Relaxed structures from a DFT study of interstitial Ni at the threading screw (c-type) dislocation in GaN (P63mc)

They can include metastable forms and reference structures, such as a clean host or a free molecule. Learned potentials proposed many of the starting structures, and made any amorphous part.

The defect in the dipole's cell (Ga336N336Ni, charge -2, net moment 0.1 μB), relaxed in r2SCAN:
673
Lattice="17.5781 -19.2567 2.5678 20.6375 19.2567 -2.5087 0 0 10.3674" pbc="T T T"
N 16.96 10.534 -1.353
N 15.373 13.304 -1.433
N 23.306 10.568 -1.286
N 24.891 13.336 -1.286
N 20.135 10.55 -1.243
N 18.547 13.308 -1.218
N 21.72 13.325 -1.171
N 20.117 16.085 -0.988
N 23.292 16.096 -1.008
Ga 13.742 8.7 -0.929
Ga 26.499 8.751 -0.836
Ga 15.338 11.458 -0.826
Ga 15.333 5.949 -0.656
Ga 16.93 8.704 -0.687
Ga 24.914 11.488 -0.713
Ga 24.892 6 -0.605
Ga 20.123 8.717 -0.586
Ga 23.313 8.735 -0.634
Ga 18.529 11.458 -0.634
Ga 21.722 11.474 -0.594
Ga 16.93 14.212 -0.621
Ga 18.525 5.964 -0.494
Ga 21.712 5.981 -0.475
Ga 20.122 14.216 -0.487
Ga 23.316 14.228 -0.516
N 4.253 3.244 -0.271
Ga 16.938 3.212 -0.313
Ga 23.278 3.244 -0.288
Ga 18.511 16.969 -0.307
Ga 21.701 16.969 -0.257
Ga 20.118 3.225 -0.249
N 32.837 3.166 -0.148
Ga 12.194 0.462 0.029
Ga 15.377 0.465 0.005
Ga 18.558 0.469 0.024
Ga 21.727 0.481 0.044
Ga 24.873 0.512 0.035
N 7.492 3.233 0.042
N 9.259 0.384 0.231
Ga 2.639 2.289 0.207
Ga 17.002 -2.286 0.337
Ga 5.829 2.288 0.337
Ga 34.442 2.255 0.304
Ga 23.375 -2.264 0.397
N 28.237 -3.162 0.468
Ga 13.822 -2.285 0.493
N 9.046 5.954 0.489
N 31.171 5.986 0.543
Ga 26.553 -2.229 0.614
N 10.614 8.705 0.682
Ga 24.975 -5.015 0.78
N 8.944 -3.146 0.783
N 10.731 3.218 0.795
Ga 32.812 4.977 0.833
N 29.64 8.753 0.791
N 7.427 -5.922 0.935
Ga 12.24 -5.023 0.923
Ga 10.631 -2.243 0.945
Ga 9.047 2.384 0.856
Ga 7.391 5.032 0.857
Ni 31.096 2.914 1.009
N 12.215 5.945 0.964
N 27.967 6.074 1.029
N 13.785 8.696 1.026
Ga 26.563 -7.782 1.068
N 31.36 -3.147 1.075
N 29.22 3.414 1.121
Ga 8.98 7.78 1.137
N 26.441 8.78 1.117
N 15.384 11.437 1.126
Ga 10.647 -7.77 1.167
Ga 28.148 -4.993 1.165
N 24.88 11.516 1.241
N 5.812 -3.163 1.313
N 15.361 5.919 1.3
N 24.859 5.978 1.348
N 16.954 8.685 1.266
N 23.291 8.733 1.318
N 18.549 11.453 1.318
N 16.983 14.203 1.329
Ga 29.734 -7.785 1.422
Ga 9.061 -4.982 1.377
N 34.52 -3.169 1.449
N 13.794 3.135 1.442
Ga 10.576 5.024 1.38
N 20.125 8.704 1.366
N 21.716 11.483 1.358
N 23.304 14.259 1.437
Ga 7.473 -7.765 1.527
Ga 29.735 -2.158 1.498
N 26.349 3.199 1.458
Ga 29.599 5.188 1.534
N 18.535 5.933 1.46
N 21.703 5.953 1.478
Ga 12.156 7.786 1.525
N 20.139 14.233 1.465
Ga 31.32 -5.019 1.63
N 16.957 3.165 1.644
Ga 28.068 7.88 1.624
Ga 13.749 10.535 1.625
N 18.564 16.993 1.645
N 7.16 -0.376 1.656
N 32.83 -0.329 1.734
N 28.204 0.402 1.74
N 20.122 3.181 1.707
N 23.267 3.193 1.668
N 21.722 17.003 1.696
Ga 5.873 -5.027 1.792
N 1.024 -0.407 1.816
N 4.165 -0.39 1.788
N 36.06 -0.4 1.841
Ga 15.336 7.781 1.834
Ga 26.502 10.6 1.752
Ga 15.364 13.257 1.796
Ga 7.397 -2.254 1.888
Ga 13.741 5.024 1.868
Ga 26.485 5.079 1.912
Ga 24.906 7.83 1.9
Ga 16.942 10.525 1.876
Ga 23.321 10.569 1.945
Ga 24.921 13.332 1.944
Ga 32.889 -2.262 2.05
N 29.535 -0.208 2.022
N 12.245 0.28 1.986
N 15.406 0.392 1.961
N 18.578 0.416 1.98
N 21.759 0.425 2.002
N 24.955 0.422 2.001
Ga 27.975 2.332 2.037
Ga 18.531 7.79 2.004
Ga 21.722 7.808 2.027
Ga 20.133 10.543 1.987
Ga 18.547 13.275 2.008
Ga 12.223 2.215 2.057
Ga 16.934 5.04 2.107
Ga 23.307 5.067 2.137
Ga 21.731 13.305 2.058
N 18.623 -16.02 2.221
Ga 4.248 -2.277 2.176
N 2.623 2.353 2.161
Ga 20.124 5.052 2.189
Ga 20.134 16.041 2.239
Ga 23.324 16.062 2.22
N 15.418 -16.037 2.263
N 17.011 -2.339 2.291
N 20.201 -2.328 2.277
Ga 8.804 0.343 2.301
Ga 15.368 2.286 2.328
N 5.803 2.38 2.285
N 34.421 2.391 2.271
N 13.835 -2.365 2.444
N 23.402 -2.323 2.356
Ga 31.293 0.77 2.422
Ga 18.542 2.298 2.418
Ga 21.712 2.309 2.435
Ga 24.863 2.322 2.362
N 16.994 -13.289 2.484
N 20.21 -13.281 2.494
N 18.608 -5.072 2.493
N 21.806 -5.063 2.538
N 13.758 -13.303 2.65
N 18.603 -10.548 2.601
N 17.005 -7.815 2.636
N 20.208 -7.807 2.617
N 15.416 -5.083 2.595
N 26.634 -2.34 2.594
Ga 2.6 0.464 2.562
Ga 5.718 0.475 2.571
Ga 34.46 0.479 2.569
Ga 37.649 0.457 2.615
N 23.422 -13.286 2.677
N 15.393 -10.556 2.688
N 21.811 -10.544 2.675
N 23.408 -7.799 2.75
N 25.003 -5.05 2.735
Ga 16.996 -0.456 2.715
Ga 20.172 -0.448 2.724
Ga 17.026 -16.979 2.761
N 13.808 -7.815 2.809
Ga 13.839 -0.463 2.765
Ga 23.36 -0.435 2.759
Ga 26.568 -0.43 2.779
N 8.956 2.266 2.81
N 7.418 5.06 2.811
N 32.846 5.153 2.802
N 12.19 -10.532 2.935
N 25.01 -10.548 2.905
N 12.231 -5.09 2.874
N 10.678 -2.424 2.905
N 31.133 2.614 2.916
Ga 18.602 -14.221 3.036
N 26.596 -7.798 3.023
Ga 18.61 -3.203 2.991
Ga 21.796 -3.191 3.026
Ga 4.203 3.214 2.955
Ga 15.4 -14.235 3.095
Ga 21.791 -14.219 3.129
N 10.607 -7.765 3.124
N 28.198 -5.06 3.121
Ga 15.44 -3.213 3.079
Ga 10.714 -0.535 3.111
N 9.025 7.767 3.095
Ga 17.008 -11.475 3.23
Ga 20.197 -11.465 3.229
Ga 17.023 -5.964 3.212
Ga 20.204 -5.953 3.187
Ga 24.994 -3.168 3.193
Ga 32.879 3.277 3.217
Ga 15.424 -8.725 3.349
Ga 18.609 -8.714 3.257
Ga 21.793 -8.707 3.318
Ga 23.386 -5.942 3.31
N 9.009 -4.989 3.337
Ga 7.375 3.179 3.255
N 10.623 4.974 3.341
Ga 13.813 -11.482 3.394
Ga 23.38 -11.467 3.391
N 29.779 -7.8 3.379
Ga 13.85 -5.975 3.397
Ga 12.3 -3.239 3.376
N 29.918 -2.441 3.443
Ga 24.97 -8.71 3.528
N 7.425 -7.742 3.484
N 29.591 5.161 3.467
N 12.199 7.75 3.483
Ga 12.235 -8.703 3.592
Ga 26.555 -5.949 3.59
N 31.409 -5.086 3.58
N 28.039 7.851 3.579
N 13.786 10.519 3.581
Ga 10.641 -11.453 3.726
Ga 10.654 -5.929 3.744
N 5.842 -4.975 3.749
Ga 28.193 -3.22 3.673
Ga 8.975 5.925 3.714
N 26.474 10.59 3.706
N 15.385 13.276 3.749
N 7.431 -2.171 3.847
N 13.79 4.983 3.826
Ga 31.29 5.987 3.776
N 15.371 7.758 3.79
N 16.965 10.522 3.83
Ga 9.058 -8.678 3.938
Ga 28.145 -8.713 3.852
N 26.448 5.068 3.87
N 24.882 7.817 3.854
Ga 10.566 8.695 3.91
N 20.144 10.536 3.939
N 23.309 10.565 3.898
N 24.893 13.337 3.898
Ga 29.746 -5.965 3.999
Ga 9.081 -3.162 3.987
N 33.014 -2.301 3.98
N 12.242 2.172 4.001
N 27.929 2.294 3.96
Ga 10.565 3.139 3.991
Ga 29.594 3.298 4.005
N 18.547 7.774 3.957
N 21.719 7.792 3.98
Ga 29.695 8.74 4.017
N 18.572 13.273 3.959
N 21.729 13.316 4.011
N 4.259 -2.231 4.131
Ga 29.786 -0.611 4.054
N 16.959 5.009 4.062
N 20.129 5.025 4.142
N 23.292 5.043 4.09
Ga 7.476 -5.92 4.163
Ga 12.147 5.929 4.192
N 20.141 16.065 4.192
N 23.302 16.092 4.175
Ga 31.393 -3.292 4.318
N 15.378 2.243 4.281
N 24.852 2.29 4.312
Ga 28.07 6.035 4.285
Ga 13.742 8.693 4.255
N 18.548 2.262 4.372
N 21.711 2.275 4.388
Ga 26.498 8.76 4.352
Ga 15.342 11.438 4.358
Ga 5.897 -3.171 4.539
N 31.393 0.423 4.524
N 2.659 0.504 4.514
N 5.856 0.537 4.503
N 34.559 0.507 4.513
Ga 15.334 5.946 4.528
Ga 16.933 8.695 4.497
Ga 23.316 8.733 4.55
Ga 24.914 11.49 4.473
N 37.702 0.496 4.566
Ga 24.903 5.999 4.574
Ga 20.128 8.709 4.598
Ga 18.54 11.435 4.551
Ga 21.726 11.468 4.589
Ga 16.96 14.152 4.563
N 17.011 -16.912 4.715
Ga 34.547 -3.253 4.664
N 13.775 -0.513 4.72
N 16.973 -0.493 4.669
N 20.153 -0.483 4.678
N 23.312 -0.478 4.712
N 26.409 -0.482 4.736
Ga 13.736 3.196 4.666
Ga 26.473 3.275 4.692
Ga 18.529 5.96 4.691
Ga 21.719 5.977 4.709
Ga 20.133 14.201 4.696
Ga 23.32 14.225 4.668
N 18.596 -3.227 4.945
Ga 32.974 -0.539 4.876
Ga 7.509 -0.404 4.896
Ga 28.025 0.533 4.947
N 4.26 3.246 4.911
Ga 16.942 3.211 4.872
Ga 20.127 3.224 4.937
Ga 23.301 3.247 4.9
Ga 18.537 16.935 4.875
Ga 21.713 16.962 4.927
N 15.406 -14.16 5.049
N 18.605 -14.169 4.99
N 15.391 -3.234 5.035
N 21.799 -3.222 4.983
Ga 1.07 -0.46 5.045
Ga 4.265 -0.447 5.023
N 21.8 -14.164 5.082
N 20.208 -5.963 5.141
Ga 36.11 -0.473 5.071
N 10.464 -0.408 5.09
N 17.006 -11.435 5.184
N 20.206 -11.435 5.182
N 18.608 -8.7 5.21
N 17.004 -5.965 5.166
N 25.006 -3.219 5.153
Ga 12.195 0.462 5.212
Ga 15.379 0.465 5.189
Ga 18.561 0.469 5.208
Ga 21.733 0.482 5.228
Ga 24.884 0.512 5.217
N 7.496 3.233 5.225
N 32.929 3.275 5.157
N 13.806 -11.415 5.347
N 23.406 -11.449 5.344
N 15.405 -8.696 5.303
N 21.81 -8.703 5.272
N 23.412 -5.963 5.266
N 12.165 -3.205 5.338
Ga 18.605 -16.047 5.446
N 13.794 -5.959 5.353
N 9.263 0.386 5.414
Ga 2.648 2.29 5.388
Ga 15.415 -16.048 5.472
N 12.196 -8.689 5.548
N 25.007 -8.721 5.484
N 26.604 -5.971 5.548
Ga 17.003 -2.284 5.52
Ga 20.19 -2.278 5.505
Ga 5.833 2.288 5.52
Ga 34.534 2.268 5.481
N 28.219 -3.211 5.628
Ga 23.377 -2.263 5.581
Ga 17.011 -13.299 5.712
Ga 20.193 -13.294 5.722
N 10.599 -11.428 5.685
N 10.589 -5.928 5.704
Ga 18.608 -5.034 5.723
Ga 13.823 -2.283 5.677
Ga 31.386 2.214 5.679
N 9.048 5.953 5.673
N 31.233 5.976 5.736
Ga 18.606 -10.543 5.83
N 28.19 -8.733 5.81
Ga 20.201 -7.786 5.847
Ga 15.424 -5.037 5.826
Ga 21.793 -5.028 5.767
Ga 26.556 -2.237 5.794
Ga 13.838 -13.277 5.866
Ga 23.374 -13.303 5.903
Ga 15.425 -10.538 5.916
Ga 21.79 -10.542 5.904
N 9.013 -8.681 5.894
Ga 17.018 -7.788 5.866
N 10.614 8.7 5.866
Ga 13.832 -7.786 6.04
Ga 23.385 -7.786 5.979
N 29.784 -5.969 5.956
Ga 24.973 -5.019 5.962
N 8.946 -3.143 5.967
Ga 9.05 2.385 6.041
N 10.735 3.218 5.979
N 29.68 3.183 5.982
Ga 7.393 5.032 6.042
Ga 32.894 5.047 6.02
N 29.654 8.736 5.974
Ga 24.973 -10.556 6.133
N 7.427 -5.916 6.119
Ga 12.242 -5.019 6.106
Ga 10.633 -2.241 6.129
N 12.217 5.943 6.148
Ga 12.238 -10.531 6.163
N 28.067 5.967 6.231
N 13.787 8.691 6.211
Ga 26.558 -7.793 6.25
Ga 28.135 -5.03 6.345
N 31.389 -3.205 6.251
Ga 8.98 7.778 6.322
N 26.476 8.738 6.305
N 15.387 11.425 6.312
Ga 10.648 -7.762 6.351
N 24.893 11.501 6.426
N 5.815 -3.162 6.497
N 15.365 5.917 6.485
N 24.898 5.955 6.53
N 16.958 8.679 6.451
N 23.306 8.721 6.503
N 18.557 11.44 6.503
N 21.723 11.475 6.542
N 16.995 14.172 6.516
Ga 29.733 -7.8 6.607
Ga 9.062 -4.979 6.561
N 34.589 -3.263 6.613
Ga 29.69 -2.309 6.641
N 13.798 3.134 6.626
N 26.532 3.171 6.642
Ga 10.577 5.024 6.565
Ga 29.718 4.993 6.621
N 18.543 5.929 6.645
N 20.133 8.697 6.551
N 20.143 14.225 6.65
N 23.309 14.253 6.622
Ga 7.472 -7.758 6.712
N 21.721 5.945 6.663
Ga 12.157 7.783 6.71
Ga 31.327 -5.061 6.818
N 33.082 -0.587 6.805
N 7.166 -0.374 6.84
N 16.966 3.163 6.828
Ga 28.109 7.813 6.801
Ga 13.75 10.531 6.81
N 18.562 16.974 6.831
N 28.246 0.387 6.901
N 20.145 3.178 6.891
N 23.329 3.186 6.852
Ga 26.516 10.574 6.933
N 21.721 16.999 6.881
Ga 5.875 -5.025 6.976
N 1.049 -0.417 6.999
N 4.175 -0.392 6.972
N 36.12 -0.44 7.026
Ga 15.338 7.778 7.019
Ga 15.367 13.245 6.982
Ga 7.4 -2.253 7.072
N 15.409 0.391 7.144
Ga 13.743 5.023 7.052
Ga 26.527 5.055 7.103
Ga 24.923 7.813 7.083
Ga 16.946 10.519 7.061
Ga 23.329 10.561 7.129
Ga 24.926 13.323 7.127
Ga 32.975 -2.422 7.229
N 29.494 -0.381 7.168
N 12.247 0.28 7.169
N 18.583 0.417 7.164
N 21.77 0.426 7.185
N 24.974 0.417 7.178
Ga 12.226 2.214 7.241
Ga 28.224 2.324 7.183
Ga 18.536 7.786 7.188
Ga 21.731 7.802 7.212
Ga 20.14 10.536 7.172
Ga 18.555 13.262 7.197
Ga 21.735 13.299 7.242
N 2.648 2.351 7.344
Ga 16.939 5.039 7.291
Ga 23.33 5.06 7.322
N 15.459 -16.006 7.422
N 18.64 -16.013 7.398
Ga 4.253 -2.278 7.359
Ga 31.451 0.158 7.386
N 34.632 2.308 7.424
Ga 20.135 5.05 7.373
Ga 20.135 16.036 7.423
Ga 23.324 16.059 7.404
N 17.013 -2.338 7.475
N 20.203 -2.325 7.46
N 23.405 -2.319 7.54
Ga 8.808 0.345 7.486
N 31.754 2.021 7.543
Ga 15.373 2.285 7.511
Ga 24.951 2.317 7.527
N 5.813 2.38 7.469
N 13.835 -2.365 7.628
Ga 18.554 2.298 7.601
Ga 21.745 2.309 7.616
N 17.014 -13.279 7.668
N 20.218 -13.278 7.677
N 18.61 -5.069 7.677
N 21.806 -5.061 7.722
Ga 2.613 0.462 7.746
N 13.814 -13.263 7.827
N 18.61 -10.543 7.784
N 17.01 -7.809 7.819
N 20.209 -7.804 7.8
N 15.416 -5.081 7.779
N 26.638 -2.34 7.773
Ga 34.513 0.408 7.751
Ga 37.679 0.447 7.794
Ga 5.723 0.476 7.755
Ga 17.048 -16.97 7.935
N 23.425 -13.286 7.86
N 15.407 -10.542 7.871
N 21.814 -10.542 7.859
N 23.408 -7.799 7.933
N 25.001 -5.051 7.918
Ga 13.841 -0.463 7.949
Ga 16.999 -0.454 7.899
Ga 20.178 -0.444 7.908
Ga 23.37 -0.428 7.944
N 13.81 -7.814 7.994
Ga 26.579 -0.423 7.96
N 8.961 2.268 7.995
N 7.421 5.063 7.995
N 32.844 5.072 7.974
N 25.01 -10.552 8.088
N 12.198 -10.533 8.122
N 12.23 -5.091 8.058
N 10.678 -2.425 8.089
Ga 4.216 3.215 8.14
Ga 18.614 -14.218 8.221
N 26.59 -7.812 8.206
Ga 18.612 -3.201 8.174
Ga 21.798 -3.188 8.21
Ga 33.088 3.188 8.229
Ga 15.429 -14.223 8.282
Ga 21.795 -14.219 8.313
N 10.607 -7.769 8.308
N 28.176 -5.1 8.302
Ga 15.44 -3.212 8.263
Ga 10.715 -0.537 8.296
N 9.026 7.77 8.279
Ga 17.017 -11.468 8.413
Ga 20.201 -11.463 8.413
Ga 18.612 -8.711 8.441
Ga 17.025 -5.96 8.397
Ga 20.204 -5.95 8.371
Ga 24.994 -3.166 8.374
Ga 7.38 3.181 8.44
Ga 15.43 -8.717 8.534
Ga 21.793 -8.706 8.502
Ga 23.384 -5.941 8.493
N 9.009 -4.991 8.522
N 10.623 4.976 8.525
Ga 13.832 -11.461 8.58
Ga 23.38 -11.469 8.575
N 29.778 -7.811 8.563
Ga 13.85 -5.974 8.581
Ga 12.3 -3.24 8.56
N 29.875 -2.585 8.571
N 29.557 5.017 8.603
Ga 24.965 -8.717 8.713
N 7.43 -7.751 8.668
N 12.199 7.754 8.667
Ga 12.236 -8.705 8.777
Ga 26.539 -5.969 8.779
N 31.412 -5.116 8.767
N 28.044 7.827 8.752
N 13.785 10.529 8.766
Ga 10.649 -11.468 8.919
Ga 10.654 -5.932 8.929
N 5.844 -4.979 8.933
Ga 28.151 -3.275 8.873
Ga 8.977 5.928 8.898
Ga 31.242 5.908 8.949
N 26.476 10.582 8.886
Ga 28.143 -8.719 9.037
N 7.429 -2.172 9.031
N 13.79 4.985 9.009
N 15.37 7.763 8.974
N 24.88 7.813 9.036
Ga 9.061 -8.691 9.122
N 27.851 2.25 9.136
N 26.428 5.05 9.057
N 18.544 7.779 9.141
Ga 10.568 8.701 9.094
Ga 29.741 -5.977 9.183
Ga 9.08 -3.164 9.172
N 33.029 -2.384 9.179
Ga 29.655 -0.779 9.154
N 12.241 2.172 9.185
Ga 10.565 3.14 9.174
N 16.956 5.011 9.245
N 21.714 7.797 9.164
Ga 29.694 8.722 9.201
Ga 7.476 -5.927 9.347
N 4.258 -2.232 9.315
N 31.389 -0.032 9.331
N 20.124 5.028 9.325
N 23.283 5.043 9.274
Ga 31.164 1.833 9.392
Ga 12.148 5.932 9.375
Ga 28.062 6.014 9.445
Ga 31.378 -3.313 9.502
N 15.375 2.243 9.464
N 24.806 2.272 9.472
N 18.542 2.262 9.553
N 21.694 2.272 9.566
Ga 29.387 3.32 9.604
Ga 5.896 -3.174 9.723
N 2.651 0.502 9.699
N 5.851 0.536 9.688
N 34.499 0.453 9.712
N 37.684 0.489 9.75
Ga 13.735 3.197 9.849
N 17.078 -16.923 9.891
Ga 34.555 -3.284 9.862
N 13.773 -0.514 9.904
N 16.971 -0.494 9.853
N 20.149 -0.485 9.861
N 23.304 -0.481 9.896
N 26.396 -0.484 9.922
Ga 26.404 3.257 9.876
N 18.595 -3.229 10.129
Ga 32.947 -0.605 10.13
Ga 7.505 -0.406 10.08
N 15.415 -14.178 10.242
N 18.612 -14.169 10.176
N 15.39 -3.236 10.219
N 21.797 -3.223 10.166
Ga 1.059 -0.462 10.229
Ga 36.09 -0.482 10.249
Ga 4.26 -0.448 10.207
Ga 28.025 0.511 10.151
N 21.804 -14.162 10.267
N 20.208 -5.963 10.325
N 25.007 -3.218 10.335
N 10.462 -0.41 10.274
N 17.005 -11.437 10.367
N 20.207 -11.433 10.366
N 18.607 -8.701 10.394
N 17.002 -5.969 10.35
N 23.413 -5.962 10.45
N 13.799 -11.445 10.536
N 23.408 -11.446 10.529
N 15.4 -8.706 10.489
N 21.811 -8.701 10.456
N 13.792 -5.966 10.538
N 12.164 -3.208 10.522
Ga 18.639 -16.048 10.633
Ga 15.512 -16.065 10.675
N 12.192 -8.708 10.734
N 25.01 -8.715 10.669
N 26.612 -5.957 10.738
Ga 20.188 -2.28 10.688
Ga 17.014 -13.299 10.897
Ga 20.197 -13.292 10.907
N 10.593 -11.483 10.876
N 10.588 -5.935 10.888
Ga 18.606 -5.036 10.907
Ga 18.605 -10.543 11.015
N 28.192 -8.726 10.994
Ga 20.2 -7.787 11.031
Ga 15.422 -5.041 11.01
Ga 21.793 -5.028 10.951
Ga 13.825 -13.309 11.062
Ga 23.377 -13.3 11.087
Ga 15.418 -10.551 11.102
Ga 21.791 -10.541 11.088
N 9.015 -8.697 11.078
Ga 17.014 -7.793 11.05
N 29.785 -5.951 11.14
Ga 13.826 -7.796 11.224
Ga 23.386 -7.784 11.163
Ga 12.227 -10.557 11.347
Ga 24.975 -10.552 11.317
